Relaxed structures: amorphous SiO2/HfO2 with an oxide layer of 50% Ba and 50% Zr

Each slab has the added oxide between SiO2 below and HfO2 above. Learned potentials melted, quenched and relaxed it. DFT then relaxed only its middle, for up to 12 steps.

A slab (Ba4Hf24O108Si24Zr4), relaxed in r2SCAN:
164
Lattice="10.5 0 0 0 10.5 0 0 0 30" pbc="T T F"
O 3.771 7.743 5.483
O 9.585 5.311 5.587
O 9.465 2.635 5.71
O 9.933 0.17 5.761
O 1.26 6.575 5.76
O 5.697 9.625 5.764
O 1.648 9.165 5.861
O 7.476 1.032 6.124
O 9.752 8.157 6.14
Si 2.315 7.725 6.179
Si 10.224 6.617 6.325
O 6.062 6.858 6.254
Si 5.131 8.196 6.27
Si 9.016 1.282 6.477
O 4.958 1.707 6.46
Si 9.757 3.975 6.515
Si 0.182 9.459 6.477
Si 6.038 0.501 6.587
O 5.662 4.224 6.829
O 0.708 3.971 7.232
Si 4.71 3.021 7.398
O 3.136 3.356 7.426
Si 5.891 5.716 7.428
O 8.655 4.036 7.703
O 2.402 7.455 7.789
O 4.741 8.423 7.841
O 9.818 6.382 7.896
O 6.136 0.165 8.146
O 9.345 1.273 8.098
O 0.458 9.829 8.053
Si 1.774 3.389 8.297
O 4.539 5.926 8.32
O 7.151 5.95 8.417
Si 8.667 5.42 8.537
Si 3.788 7.325 8.596
O 1.317 1.88 8.728
Si 0.189 0.711 8.887
O 5.104 2.772 8.943
O 1.868 4.296 9.664
Si 6.391 10.393 9.711
O 9.096 4.827 9.97
O 3.483 7.56 10.122
O 7.553 9.334 10.1
O 6.885 1.341 10.35
Si 5.777 2.541 10.361
O 0.018 0.736 10.48
O 4.965 10.146 10.478
O 6.506 3.851 10.915
O 8.614 7.09 10.94
O 2.507 0.516 11.172
Si 1.614 4.369 11.275
Si 9.262 5.67 11.31
Si 8.436 8.679 11.335
O 4.675 2.028 11.472
Si 4.087 0.469 11.588
Si 1.097 1.249 11.585
O 1.185 2.861 11.725
O 0.373 5.453 11.668
Ba 1.78 8.143 11.725
O 9.876 9.114 11.719
O 2.918 4.869 12.103
Si 6.683 4.529 12.367
O 8.244 5.124 12.468
O 5.53 5.659 12.497
O 7.397 8.916 12.655
O 0.697 0.669 13.016
Si 3.997 5.63 13.121
O 4.309 10.438 13.076
Ba 6.595 1.118 13.392
O 3.467 7.093 13.462
O 6.69 3.531 13.615
Si 7.984 8.994 14.174
O 8.907 10.354 14.256
Si 0.031 0.164 14.383
O 4.251 4.787 14.523
O 8.647 7.739 14.833
O 0.779 9.318 14.908
Ba 7.966 5.16 15.2
O 1.573 4.309 15.35
Ba 4.119 8.623 15.298
O 6.848 9.276 15.267
O 0.094 1.434 15.394
Zr 3.296 4.574 16.229
Zr 0.679 2.986 16.457
O 9.641 4.221 16.827
O 2.824 6.409 16.831
O 6.495 6.731 16.814
Zr 7.886 8.145 16.89
Zr 0.775 8.837 16.909
O 2.69 2.675 17.059
O 9.777 7.198 17.065
O 2.357 10.11 17.085
O 9.751 9.943 17.409
O 4.374 4.786 18.333
Hf 9.564 5.574 18.321
O 7.678 4.573 18.408
O 7.201 9.491 18.382
Hf 2.752 1.051 18.462
O 0.679 2.241 18.499
O 4.69 2.043 18.622
O 1.05 4.96 18.57
O 1.269 7.739 18.634
O 7.927 1.737 18.817
Hf 6.147 5.999 18.808
O 8.023 7.058 18.844
O 4.505 7.333 18.781
Hf 2.716 6.257 18.878
Hf 9.784 0.802 19.032
Hf 6.129 0.667 19.224
O 4.2 10.185 19.16
O 1.245 10.453 19.516
Hf 7.876 3.389 20.129
Hf 4.404 3.478 20.097
Hf 0.966 3.56 20.177
O 9.607 4.554 20.155
O 6.117 4.58 20.343
Hf 7.888 8.524 20.253
Hf 4.573 8.609 20.299
Hf 0.764 8.678 20.331
O 9.416 9.831 20.301
O 2.66 2.163 20.438
O 2.749 4.734 20.38
O 6.186 2.085 20.719
O 9.754 2.098 20.695
O 6.188 7.259 20.655
O 9.727 7.388 20.72
O 2.687 7.646 20.689
O 6.241 9.837 20.766
O 0.938 3.268 22.348
O 4.444 3.268 22.342
O 7.942 3.269 22.345
O 0.943 8.519 22.358
O 4.445 8.52 22.358
O 7.946 8.522 22.359
O 0.942 0.742 22.545
O 4.443 0.74 22.544
O 0.944 5.993 22.546
O 4.444 5.994 22.541
O 7.943 5.996 22.547
O 7.943 0.741 22.552
Hf 2.693 1.858 22.828
Hf 6.192 1.856 22.83
Hf 9.692 1.859 22.834
Hf 2.694 7.11 22.839
Hf 6.193 7.111 22.838
Hf 9.694 7.112 22.84
Hf 0.942 4.522 23.932
Hf 4.443 4.521 23.927
Hf 7.941 4.52 23.93
Hf 0.943 9.775 23.941
Hf 4.442 9.775 23.942
Hf 7.943 9.773 23.945
O 2.694 3.229 24.297
O 6.191 3.227 24.299
O 9.689 3.228 24.305
O 2.693 8.481 24.312
O 6.194 8.479 24.314
O 9.696 8.481 24.315
O 2.693 0.425 24.363
O 6.189 0.422 24.366
O 9.694 0.424 24.366
O 2.695 5.669 24.36
O 6.19 5.668 24.359
O 9.692 5.669 24.36

A slab (Ba4Hf24O108Si24Zr4), relaxed in r2SCAN:
164
Lattice="10.5 0 0 0 10.5 0 0 0 29" pbc="T T F"
O 0.125 0.099 5.018
O 0.422 7.996 5.075
O 2.744 9.601 5.224
O 8.546 9.056 5.321
O 8.246 1.367 5.442
Si 1.164 9.407 5.483
O 7.656 3.997 5.626
O 8.871 6.288 5.585
Si 9.131 0.048 5.724
Si 9.46 7.758 5.805
O 4.395 0.877 6.174
O 6.388 6.367 6.161
O 4.925 8.612 6.239
Si 7.792 2.586 6.431
Si 7.702 5.45 6.361
Si 3.871 9.848 6.409
O 3.899 6.18 6.882
Si 5.206 7.167 6.922
O 3.931 3.467 6.986
O 6.352 2.299 7.085
O 1.158 9.436 7.095
Si 4.771 2.083 7.217
O 9.624 7.905 7.441
O 9.299 10.493 7.354
O 8.867 2.793 7.643
Si 3.706 4.853 7.817
Si 10.282 9.322 7.901
O 7.91 5.144 7.966
O 3.472 9.816 7.997
O 2.251 5.004 8.516
O 5.641 7.363 8.487
O 4.45 1.598 8.73
Si 8.786 3.986 8.754
O 1.687 1.061 8.887
Si 3.226 0.519 9.097
O 4.81 4.973 9.078
O 10.239 4.606 9.222
O 10.431 9.232 9.474
Si 5.597 6.312 9.717
Si 1.281 4.561 9.756
O 7.804 3.398 9.901
O 9.81 2.088 10.145
Si 0.86 1.649 10.196
O 1.657 3.08 10.38
O 7.005 5.868 10.372
O 3.431 0.517 10.694
O 4.736 7.005 10.882
O 1.66 5.573 10.962
Si 10.319 9.602 11.025
O 0.792 0.385 11.227
Si 8.616 2.601 11.226
Ba 5.025 2.897 11.217
O 7.253 1.543 11.415
O 8.785 9.862 11.46
Si 7.771 5.391 11.743
O 8.771 4.112 11.926
O 0.316 8.348 11.915
O 8.72 6.655 12.093
O 3.576 9.038 12.166
Si 4.364 7.662 12.318
Si 3.516 0.154 12.37
Si 8.094 0.509 12.41
O 9.208 1.685 12.648
Si 2.013 5.584 12.56
O 6.483 5.066 12.7
O 4.851 0.948 12.807
Si 10.037 7.245 12.823
O 3.251 6.595 12.922
O 2.387 4.144 13.155
O 0.661 6.167 13.271
O 2.355 0.577 13.362
O 5.569 7.904 13.353
O 7.488 10.262 13.697
O 9.467 7.936 14.161
Si 6.414 4.894 14.365
Zr 7.234 8.371 14.633
O 7.485 3.733 14.697
Ba 0.42 0.129 14.826
O 4.946 4.415 14.801
O 0.244 2.807 15.002
O 6.876 6.331 15.006
Zr 2.099 3.48 15.09
Ba 5.454 1.348 15.268
Ba 4.157 6.85 15.606
Hf 9.078 3.446 15.821
O 9.612 5.353 15.789
O 2.639 1.867 16.14
O 2.148 5.124 16.146
O 1.32 8.402 16.111
Zr 10.068 7.178 16.182
O 6.163 8.994 16.177
O 8.041 1.71 16.3
O 8.622 8.592 16.278
O 0.699 0.093 17.813
O 0.845 3.386 17.895
O 8.713 3.664 17.927
O 6.057 6.744 17.906
O 0.676 6.816 17.948
Hf 7.356 8.544 17.934
O 8.618 6.817 18.007
O 3.255 6.98 18.03
Zr 1.882 8.734 18.035
O 3.238 10.326 17.988
Hf 2.114 1.695 18.144
O 3.358 3.528 18.077
Hf 7.514 1.767 18.18
Hf 2.018 5.155 18.228
O 6.205 3.463 18.261
O 8.325 10.365 18.283
O 5.748 0.955 18.469
Hf 7.243 5.207 18.53
O 5.797 8.788 19.339
Hf 10.072 3.427 19.548
Hf 4.672 7.015 19.5
Hf 4.514 10.341 19.534
Hf 9.939 10.449 19.501
Hf 4.622 3.576 19.555
Hf 9.923 6.936 19.608
O 0.562 8.72 19.607
O 0.643 1.676 19.761
O 0.622 5.154 19.79
O 3.472 1.72 19.937
O 5.827 5.285 19.948
O 8.579 1.826 19.962
O 3.33 5.218 19.959
O 8.557 8.537 19.988
O 3.31 8.645 20.02
O 8.576 5.196 20.054
O 4.493 3.45 21.666
O 9.744 3.446 21.674
O 4.492 6.942 21.663
O 9.745 6.941 21.673
O 4.493 10.443 21.661
O 9.745 10.444 21.673
O 1.963 3.446 21.853
O 7.218 3.444 21.863
O 1.962 6.94 21.859
O 7.217 6.944 21.866
O 1.966 10.443 21.859
O 7.217 10.444 21.863
Hf 3.082 1.695 22.141
Hf 3.083 5.194 22.146
Hf 3.081 8.692 22.143
Hf 8.335 1.694 22.154
Hf 8.335 5.196 22.157
Hf 8.333 8.694 22.155
Hf 5.743 10.443 23.247
Hf 0.501 3.443 23.255
Hf 5.747 3.444 23.251
Hf 0.498 6.941 23.257
Hf 5.742 6.943 23.252
Hf 0.5 10.442 23.254
O 4.45 1.695 23.615
O 9.704 1.694 23.628
O 4.449 5.202 23.624
O 9.702 5.199 23.634
O 4.45 8.695 23.616
O 9.706 8.695 23.626
O 1.647 1.696 23.67
O 6.891 1.694 23.675
O 1.647 5.189 23.677
O 6.89 5.192 23.679
O 1.648 8.69 23.676
O 6.891 8.694 23.679

A slab (Ba4Hf24O108Si24Zr4), relaxed in r2SCAN:
164
Lattice="10.5 0 0 0 10.5 0 0 0 29" pbc="T T F"
O 7.008 1.477 5.165
O 7.602 4.289 5.198
O 7.91 9.407 5.25
O 3.692 1.853 5.365
O 8.846 6.849 5.423
O 3.615 4.779 5.466
O 2.352 7.379 5.541
O 5.194 10.15 5.569
O 0.074 8.82 5.774
Si 6.789 10.482 5.809
Si 7.038 2.917 5.935
O 2.514 9.981 5.867
Si 9.007 8.393 5.976
Si 3.836 0.393 6.119
Si 3.943 3.288 6.12
Si 7.943 5.652 6.071
Si 2.973 6.073 6.288
Si 1.629 8.667 6.262
O 6.534 6.389 6.383
O 5.534 3.272 6.476
O 1.665 5.462 7.039
O 8.116 2.613 7.101
O 2.869 3.189 7.349
O 4.109 6.675 7.294
O 8.678 5.124 7.434
O 6.96 10.434 7.43
O 8.649 8.45 7.575
O 3.984 0.674 7.725
O 0.127 3.354 7.653
Si 5.672 6.67 7.714
Si 1.584 4.051 7.817
Si 9.042 3.619 7.949
O 1.655 8.47 7.888
O 6.181 8.06 8.41
Si 7.398 9.168 8.351
O 5.913 5.393 8.682
Si 3.9 0.716 9.305
O 1.8 3.925 9.437
O 8.799 3.159 9.459
Si 1.074 8.289 9.464
O 2.358 1.131 9.666
O 7.896 9.743 9.793
O 4.785 1.92 9.864
O 0.451 6.894 9.916
O 0.056 9.523 9.956
O 4.503 9.86 10.008
O 4.577 6.984 10.096
Si 2.012 2.556 10.362
Si 5.891 5.777 10.353
O 2.432 8.419 10.422
O 7.489 5.098 10.473
Si 7.851 3.562 10.695
Si 4.043 8.425 10.68
Si 9.214 9.82 10.834
O 4.949 4.583 11.005
O 0.651 2.376 11.142
O 6.613 2.655 11.082
Si 4.889 2.934 11.159
Ba 2.418 5.708 11.278
O 3.153 3.033 11.368
O 9.197 0.835 11.597
O 6.381 6.672 11.72
O 8.871 3.45 11.966
Si 9.914 2.212 12.113
Ba 9.163 6.433 12.066
O 8.812 8.895 12.06
O 4.441 8.426 12.244
Ba 6.469 0.021 12.567
O 4.93 2.333 12.755
O 0.712 4.986 12.956
Zr 5.528 6.929 13.46
O 10.418 2.459 13.659
O 4.486 4.764 14.001
Si 5.128 3.252 14.067
Si 0.345 4.002 14.134
O 6.7 3.217 14.43
O 6.073 8.645 14.423
O 7.128 6.292 14.613
O 3.877 7.138 14.73
O 9.586 4.656 15.01
O 1.584 3.927 15.229
O 4.121 10.302 15.217
O 7.92 10.487 15.197
O 4.364 2.473 15.303
O 9.469 7.671 15.307
O 1.907 1.312 15.565
Hf 7.56 4.555 15.639
Si 3.504 1.151 15.75
Hf 7.695 8.472 15.664
Zr 3.24 5.412 15.796
O 1.605 6.521 15.9
Hf 4.438 8.468 16.08
Ba 0.752 9.5 16.209
Hf 10.27 6.205 16.499
O 5.614 4.742 16.595
Zr 7.976 1.025 16.874
Zr 1.5 2.801 17.008
O 6.172 7.877 16.953
O 8.092 3.123 17.098
O 8.31 5.691 17.22
O 3.933 6.728 17.318
O 10.123 1.266 17.381
O 3.511 1.457 17.383
O 3.146 3.998 17.36
O 3.05 9.03 17.413
O 6.153 1.348 17.507
O 8.227 9.382 17.513
O 0.327 4.452 17.7
Hf 5.106 3.027 17.846
O 10.32 7.647 17.888
Hf 5.817 6.189 18.185
O 6.367 4.271 18.94
Hf 8.354 4.513 18.999
O 1.574 2.534 19.122
Hf 3.153 7.852 19.116
Hf 8.82 8.097 19.059
O 1.518 10.386 19.105
Hf 3.245 0.817 19.321
Hf 10.465 1.067 19.325
O 7.385 6.714 19.27
O 1.886 6.364 19.352
Hf 1.071 4.679 19.594
O 4.372 2.542 19.652
O 4.582 6.576 19.718
O 9.572 2.955 19.754
O 9.786 5.853 19.77
O 4.196 9.657 19.771
O 9.503 9.851 19.803
O 2.989 1.026 21.407
O 8.239 1.009 21.406
O 2.99 4.52 21.4
O 8.239 4.51 21.401
O 2.989 8.029 21.403
O 8.239 8.013 21.404
O 0.268 1.02 21.602
O 5.518 1.018 21.599
O 0.268 4.517 21.602
O 5.518 4.517 21.596
O 0.266 8.022 21.603
O 5.518 8.021 21.598
Hf 4.403 2.768 21.885
Hf 9.654 2.767 21.887
Hf 4.406 6.269 21.881
Hf 9.656 6.266 21.887
Hf 4.402 9.77 21.889
Hf 9.652 9.769 21.89
Hf 1.739 1.022 22.993
Hf 6.988 1.012 22.99
Hf 1.744 4.52 22.988
Hf 6.991 4.512 22.986
Hf 1.741 8.023 22.99
Hf 6.989 8.013 22.989
O 0.593 2.772 23.418
O 3.037 2.775 23.362
O 5.842 2.766 23.413
O 8.283 2.761 23.358
O 0.599 6.272 23.413
O 3.039 6.272 23.354
O 5.846 6.266 23.41
O 8.288 6.257 23.359
O 0.592 9.774 23.419
O 3.034 9.774 23.363
O 5.841 9.765 23.416
O 8.283 9.758 23.364

A slab (Ba4Hf24O108Si24Zr4), relaxed in r2SCAN:
164
Lattice="10.5 0 0 0 10.5 0 0 0 29" pbc="T T F"
O 9.705 2.914 5.149
O 0.666 5.363 5.067
O 2.442 7.147 5.436
O 4.953 0.424 5.507
O 10.183 0.298 5.576
O 7.594 1.298 5.587
O 0.193 8.203 5.673
O 2.316 9.972 5.673
Si 9.18 1.547 5.925
Si 10.303 4.247 5.882
O 4.221 5.457 5.915
Si 0.956 6.766 5.89
O 5.508 2.968 6.043
O 4.506 8.368 6.135
Si 0.749 9.684 6.139
Si 6.073 1.426 6.189
O 6.653 5.391 6.18
Si 3.874 9.891 6.21
O 9.153 5.271 6.341
Si 3.725 6.947 6.372
Si 5.353 4.503 6.559
O 0.578 3.699 7.203
Si 7.882 5.614 7.186
O 9.308 1.839 7.524
O 0.909 6.389 7.489
O 6.154 0.969 7.755
O 7.91 7.113 7.836
O 0.769 9.697 7.772
O 3.804 10.355 7.774
O 3.369 6.848 7.969
O 5.13 4.514 8.181
Si 10.492 2.656 8.299
O 7.689 4.542 8.407
Si 4.909 0.551 8.724
O 1.204 1.643 8.677
Si 2.011 6.292 8.675
Si 0.811 0.103 9.105
Si 6.318 4.829 9.244
Si 7.783 7.348 9.436
O 2.028 4.83 9.461
O 9.774 0.066 9.592
O 4.332 1.834 9.56
O 9.781 3.219 9.63
O 6.485 6.37 9.78
O 1.683 7.337 9.85
O 7.346 8.782 9.929
O 5.292 10.072 9.914
O 9.156 7.067 10.238
O 1.705 10.17 10.381
O 6.079 4.045 10.591
Si 6.552 9.829 10.898
O 7.619 0.574 10.996
Si 9.198 0.206 11.086
Si 2.053 4.397 11.062
Si 4.158 1.992 11.174
Si 9.756 3.051 11.239
O 3.151 3.254 11.364
Si 1.89 7.237 11.452
O 9.97 1.506 11.741
O 0.582 3.934 11.662
O 2.553 5.775 11.816
Si 9.403 7.667 11.784
O 2.955 8.418 11.842
O 3.555 0.659 11.895
O 8.27 3.396 11.854
O 9.411 9.323 11.863
Si 2.402 10 11.851
O 5.589 2.138 12.007
Si 6.618 3.452 12.007
O 0.455 7.309 12.139
O 6.065 9.365 12.317
Ba 5.653 6.864 12.382
O 8.337 7.043 12.745
O 6.222 4.357 13.246
O 1.595 10.077 13.22
Ba 5.29 0.351 14.383
O 6.266 6.741 14.741
O 1.349 7.409 14.914
O 4.927 2.734 15.213
O 2.337 3.779 15.183
Zr 1.739 9.366 15.169
Zr 5.659 4.63 15.306
Ba 8.859 6.955 15.38
O 2.678 0.842 15.594
Ba 10.238 2.384 15.634
O 4.016 5.973 15.676
Hf 1.947 5.681 15.761
O 3.731 8.994 15.89
O 7.425 4.531 16.009
O 0.049 4.941 16.022
O 0.184 10.104 16.043
O 6.683 9.287 16.055
Hf 5.289 7.665 16.173
Zr 3.27 2.485 16.38
O 5.995 6.364 17.514
O 1.464 3.068 17.642
O 8.812 0.62 17.702
O 5.421 3.684 17.71
O 1.795 5.877 17.723
O 1.762 8.584 17.687
O 8.886 8.557 17.834
O 4.412 1.111 17.853
O 8.906 3.339 17.89
O 8.893 5.926 17.895
Hf 3.452 9.786 17.973
Hf 7.242 9.769 17.969
Hf 7.224 4.71 18.097
Hf 0.079 4.762 18.137
O 5.268 8.753 18.069
Zr 0.057 9.96 18.177
O 1.916 0.52 18.381
O 6.818 0.934 19.168
Hf 5.285 2.373 19.231
Hf 8.656 1.972 19.336
Hf 1.931 7.253 19.344
Hf 8.885 7.269 19.445
Hf 1.59 2.17 19.464
O 3.694 6.337 19.513
Hf 5.443 7.201 19.45
O 10.371 0.945 19.648
O 0.172 6.182 19.642
O 7.12 6.072 19.733
O 3.461 3.015 19.822
O 7.063 3.418 19.801
O 0.058 8.698 19.831
O 7.162 8.685 19.791
O 3.394 8.924 19.812
O 0.068 3.507 19.861
O 1.79 2.3 21.518
O 5.293 2.297 21.513
O 8.791 2.301 21.512
O 5.293 7.549 21.51
O 1.798 7.55 21.499
O 8.792 7.551 21.503
O 1.798 4.825 21.702
O 5.295 4.825 21.703
O 8.796 4.828 21.701
O 1.796 10.08 21.696
O 5.297 10.076 21.709
O 8.794 10.079 21.703
Hf 0.044 3.713 21.997
Hf 3.546 3.709 21.996
Hf 7.045 3.711 21.992
Hf 0.045 8.966 21.982
Hf 3.545 8.962 21.988
Hf 7.046 8.963 21.994
Hf 1.794 1.045 23.098
Hf 5.296 1.048 23.098
Hf 8.795 1.05 23.096
Hf 1.798 6.302 23.086
Hf 5.297 6.296 23.093
Hf 8.796 6.301 23.088
O 0.039 2.345 23.474
O 3.545 2.342 23.472
O 7.043 2.342 23.467
O 7.046 5.15 23.516
O 0.047 5.156 23.516
O 3.548 5.151 23.518
O 0.047 7.596 23.453
O 3.54 7.594 23.463
O 7.049 7.591 23.466
O 0.047 10.402 23.514
O 3.542 10.399 23.517
O 7.048 10.4 23.524

A slab (Ba4Hf24O108Si24Zr4), relaxed in r2SCAN:
164
Lattice="10.5 0 0 0 10.5 0 0 0 30" pbc="T T F"
O 9.567 7.525 5.422
O 6.724 8.22 5.401
O 1.742 6.793 5.878
O 4.538 7.1 5.922
Si 8.147 7.855 6.19
Si 5.357 8.448 6.339
Si 0.199 6.823 6.401
O 7.968 3.675 6.571
O 10.166 5.298 6.65
Si 3.17 6.574 6.65
O 4.016 9.436 6.681
O 6.979 1.038 6.863
O 5.403 3.307 6.851
O 3.407 5.007 6.902
O 7.877 6.436 7.035
O 8.493 9.266 6.972
Si 6.842 2.643 7.199
Si 8.683 5.002 7.256
O 6.141 8.973 7.696
Si 7.304 10.127 7.684
Si 4.506 4.257 7.818
O 0.11 7.643 7.803
O 3.148 7.397 8.055
Si 3.329 9.028 8.13
O 1.824 9.548 8.379
O 5.345 5.358 8.731
O 6.963 2.756 8.809
O 3.683 3.305 8.829
O 8.854 4.557 8.83
Si 0.592 8.653 8.966
O 7.638 0.006 9.21
O 4.172 9.455 9.446
O 10.077 9.801 9.45
O 9.391 1.949 9.456
Si 8.335 3.209 9.631
Si 9.018 0.388 10.017
O 1.113 7.713 10.145
Si 5.746 5.62 10.236
O 7.32 6.029 10.163
Si 4.111 3.037 10.383
O 4.409 1.433 10.627
O 5.25 4.157 10.844
Si 4.071 10.33 10.787
O 5.087 6.886 11.054
O 8.029 3.439 11.23
O 2.874 3.311 11.371
O 1.304 5.406 11.463
Si 8.041 6.693 11.467
O 9.622 6.832 11.522
Si 0.744 6.908 11.477
O 2.646 10.084 11.518
O 8.83 0.22 11.628
O 7.325 8.121 11.685
O 5.233 9.678 11.709
Si 5.722 8.161 11.961
Si 2.297 4.492 12.354
O 7.469 5.646 12.582
Si 7.615 3.974 12.748
O 1.506 7.717 12.652
Si 1.895 9.308 12.815
O 0.474 10.055 12.844
O 3.494 5.312 13.035
Si 9.435 10.418 13.18
O 1.519 3.603 13.437
O 6.131 3.755 13.364
O 5.36 7.75 13.463
Zr 5.395 5.695 13.702
Ba 3.283 1.639 13.757
O 8.686 3.776 13.894
O 9.421 1.288 14.014
O 2.845 9.542 14.044
O 8.713 9.198 14.067
Zr 10.494 3.09 14.7
O 7.563 6.708 14.995
O 10.495 5.191 15.07
O 5.32 1.687 15.281
O 1.36 1.669 15.435
O 4.884 5.385 15.448
Si 8.296 8.164 15.383
Ba 4.854 9.504 15.627
Ba 2.149 6.17 15.88
Hf 8.805 5.412 16.083
Ba 8.025 1.205 16.242
Hf 5.204 3.409 16.174
O 9.554 7.495 16.194
O 7.297 9.07 16.306
O 9.839 3.375 16.565
O 3.273 3.684 16.598
O 7.095 4.046 16.599
Si 1.417 0.791 16.816
O 0.054 10.386 16.897
O 2.78 10.399 16.956
O 1.328 1.944 18.065
O 5.257 2.587 18.108
O 2.018 7.492 18.067
O 8.778 5.227 18.221
O 5.022 7.831 18.27
O 1.506 4.819 18.4
O 5.139 10.326 18.358
O 8.48 2.607 18.545
O 5.044 5.025 18.486
O 8.433 7.868 18.504
Zr 10.068 9.146 18.5
O 8.352 10.403 18.463
Hf 10.287 3.647 18.64
Zr 3.335 3.79 18.619
Hf 3.291 9.044 18.718
Hf 6.855 3.833 18.76
Hf 6.748 8.974 18.757
O 1.448 9.819 19.043
Hf 1.606 6.418 19.821
Hf 5.06 1.152 19.889
O 3.259 2.253 19.915
Hf 5 6.488 19.925
Hf 8.636 6.468 19.946
O 10.429 7.554 19.921
Hf 1.503 1.038 20.002
Hf 8.492 1.2 20.027
O 10.375 2.308 20.159
O 6.681 2.36 20.217
O 3.297 7.61 20.24
O 6.715 7.572 20.227
O 10.236 5.016 20.34
O 3.269 5.06 20.347
O 6.934 5.081 20.337
O 3.429 10.313 20.399
O 6.746 10.291 20.41
O 10.065 10.305 20.386
O 1.527 0.947 22.066
O 5.039 0.949 22.063
O 8.532 0.954 22.063
O 1.536 6.197 22.058
O 5.031 6.199 22.061
O 8.531 6.202 22.058
O 1.533 3.667 22.254
O 5.032 3.67 22.25
O 8.532 3.675 22.258
O 1.53 8.92 22.255
O 5.031 8.921 22.26
O 8.531 8.925 22.254
Hf 3.282 4.785 22.541
Hf 6.781 4.788 22.541
Hf 10.283 4.786 22.541
Hf 3.281 10.034 22.546
Hf 6.781 10.04 22.548
Hf 10.281 10.039 22.547
Hf 1.531 2.2 23.649
Hf 5.033 2.202 23.645
Hf 8.532 2.201 23.649
Hf 1.53 7.447 23.644
Hf 5.031 7.449 23.647
Hf 8.53 7.452 23.643
O 3.284 0.905 24.015
O 6.786 0.907 24.023
O 10.279 0.906 24.024
O 3.282 6.153 24.016
O 6.78 6.156 24.015
O 10.284 6.155 24.012
O 3.283 3.347 24.071
O 10.283 3.349 24.072
O 6.779 3.35 24.07
O 3.278 8.595 24.074
O 6.782 8.598 24.073
O 10.28 8.597 24.071

A slab (Ba4Hf24O108Si24Zr4), relaxed in r2SCAN:
164
Lattice="10.5 0 0 0 10.5 0 0 0 30" pbc="T T F"
O 8.241 4.316 5.393
O 5.349 4.508 5.525
O 0.232 5.026 5.512
O 10.277 2.437 5.914
O 2.716 5.594 5.926
O 0.695 7.567 5.982
Si 9.689 3.949 6.098
Si 6.854 4.629 6.207
O 0.072 10.287 6.161
Si 1.188 6.043 6.329
O 2.595 9.152 6.341
O 8.18 1.117 6.354
Si 3.985 4.705 6.451
O 5.634 1.477 6.574
Si 0.996 9.025 6.649
Si 9.772 1.103 6.713
O 3.477 3.138 6.689
O 6.851 6.189 6.717
O 5.046 8.304 7.154
Si 7.044 1.832 7.269
Si 4.295 1.884 7.386
O 6.988 3.467 7.359
Si 3.743 9.258 7.49
O 3.729 0.395 7.704
O 9.613 4.097 7.725
O 4.532 5.652 7.701
Si 5.669 6.847 7.656
O 0.929 5.877 7.941
O 0.747 9.041 8.26
O 9.845 1.242 8.364
O 7.288 1.22 8.765
O 4.702 2.615 8.771
Si 10.188 5.199 8.764
O 3.22 8.6 8.883
O 8.946 6.193 9.048
O 6.398 7.083 9.082
Si 8.692 0.789 9.443
Si 1.724 8.994 9.541
O 8.569 9.697 9.717
Si 7.634 6.479 9.933
O 0.477 4.437 9.975
Si 4.429 2.672 10.373
O 1.855 10.376 10.371
O 3.139 3.702 10.464
O 1.082 7.863 10.5
O 6.921 5.209 10.589
O 6.047 9.398 10.831
O 4.03 1.213 10.902
O 8.85 1.474 10.904
Si 7.587 9.169 10.944
Si 1.734 4.285 10.994
O 7.912 7.569 11.063
O 5.677 3.177 11.298
Si 2.968 0.195 11.568
O 2.069 5.782 11.599
Ba 4.736 7.473 11.564
Si 0.893 6.955 11.81
Si 6.609 4.353 11.943
O 9.981 6.139 11.863
O 1.248 3.398 12.263
O 3.345 9.333 12.261
O 8.226 9.802 12.318
Si 8.674 0.842 12.422
O 8.19 4.208 12.486
O 2.316 1.057 12.815
Si 9.034 5.538 13.046
O 5.847 5.178 13.1
O 10.087 0.957 13.216
O 1.133 7.59 13.236
O 7.822 1.807 13.399
Si 2.067 2.532 13.427
O 8.046 6.61 13.703
O 3.368 3.304 13.933
Zr 9.483 2.735 14.211
O 9.944 4.782 14.157
Ba 1.149 9.732 14.424
Ba 1.911 5.477 14.474
O 1.036 2.483 14.673
Zr 6.57 6.076 14.962
O 4.618 6.813 14.969
O 7.17 4.225 15.49
Ba 4.624 3.2 16.115
O 9.272 2.495 16.159
O 7.871 6.844 16.402
O 10.364 8.195 16.532
Hf 3.982 7.182 16.81
O 2.464 8.524 16.931
O 2.587 5.466 16.979
Si 9.315 7.058 17.041
Zr 8.223 3.774 17.114
O 5.449 5.542 17.188
O 9.958 5.511 17.161
O 5.438 8.471 17.231
O 6.827 2.4 17.664
Hf 0.989 8.853 18.241
Zr 1.186 5.031 18.287
O 1.986 0.21 18.568
O 2.118 3.171 18.574
O 9.248 7.559 18.616
O 9.947 3.348 18.763
O 10 0.045 18.853
O 4.603 0.115 18.907
O 1.342 6.966 18.943
O 4.837 3.463 19.038
O 4.184 7.016 18.98
Hf 5.652 5.405 19.134
Hf 5.619 8.782 19.106
Hf 0.775 1.706 19.156
O 7.566 4.651 19.223
Hf 5.938 1.624 19.272
O 7.07 10.152 19.421
O 6.713 7.141 19.867
O 2.04 5.087 20.302
O 1.932 8.866 20.32
Hf 3.161 0.002 20.363
Hf 8.729 0.108 20.377
Hf 3.273 3.451 20.386
Hf 8.78 3.532 20.412
Hf 8.623 7.02 20.382
O 7.484 1.951 20.47
Hf 2.831 7.018 20.457
O 2.053 1.743 20.701
O 4.593 1.75 20.922
O 9.947 1.791 20.873
O 4.528 5.254 20.906
O 9.632 5.338 20.906
O 4.456 8.816 20.884
O 9.429 8.774 20.949
O 3.313 0.035 22.554
O 8.563 0.037 22.556
O 3.315 3.541 22.555
O 8.565 3.535 22.556
O 3.314 7.036 22.555
O 8.564 7.039 22.555
O 0.59 0.035 22.752
O 5.844 0.037 22.752
O 0.595 3.536 22.752
O 5.843 3.536 22.753
O 0.592 7.032 22.752
O 5.843 7.038 22.751
Hf 4.731 1.786 23.036
Hf 9.979 1.786 23.038
Hf 4.729 5.287 23.038
Hf 9.979 5.284 23.039
Hf 4.729 8.787 23.037
Hf 9.978 8.783 23.038
Hf 2.065 0.034 24.139
Hf 7.317 0.036 24.143
Hf 2.067 3.535 24.142
Hf 7.317 3.536 24.142
Hf 2.066 7.033 24.142
Hf 7.315 7.037 24.141
O 3.363 1.788 24.507
O 8.614 1.789 24.513
O 3.363 5.289 24.514
O 8.611 5.287 24.51
O 3.364 8.786 24.512
O 8.614 8.786 24.514
O 0.922 1.786 24.565
O 6.171 1.786 24.567
O 0.92 5.284 24.568
O 6.17 5.288 24.566
O 0.922 8.784 24.562
O 6.172 8.789 24.565
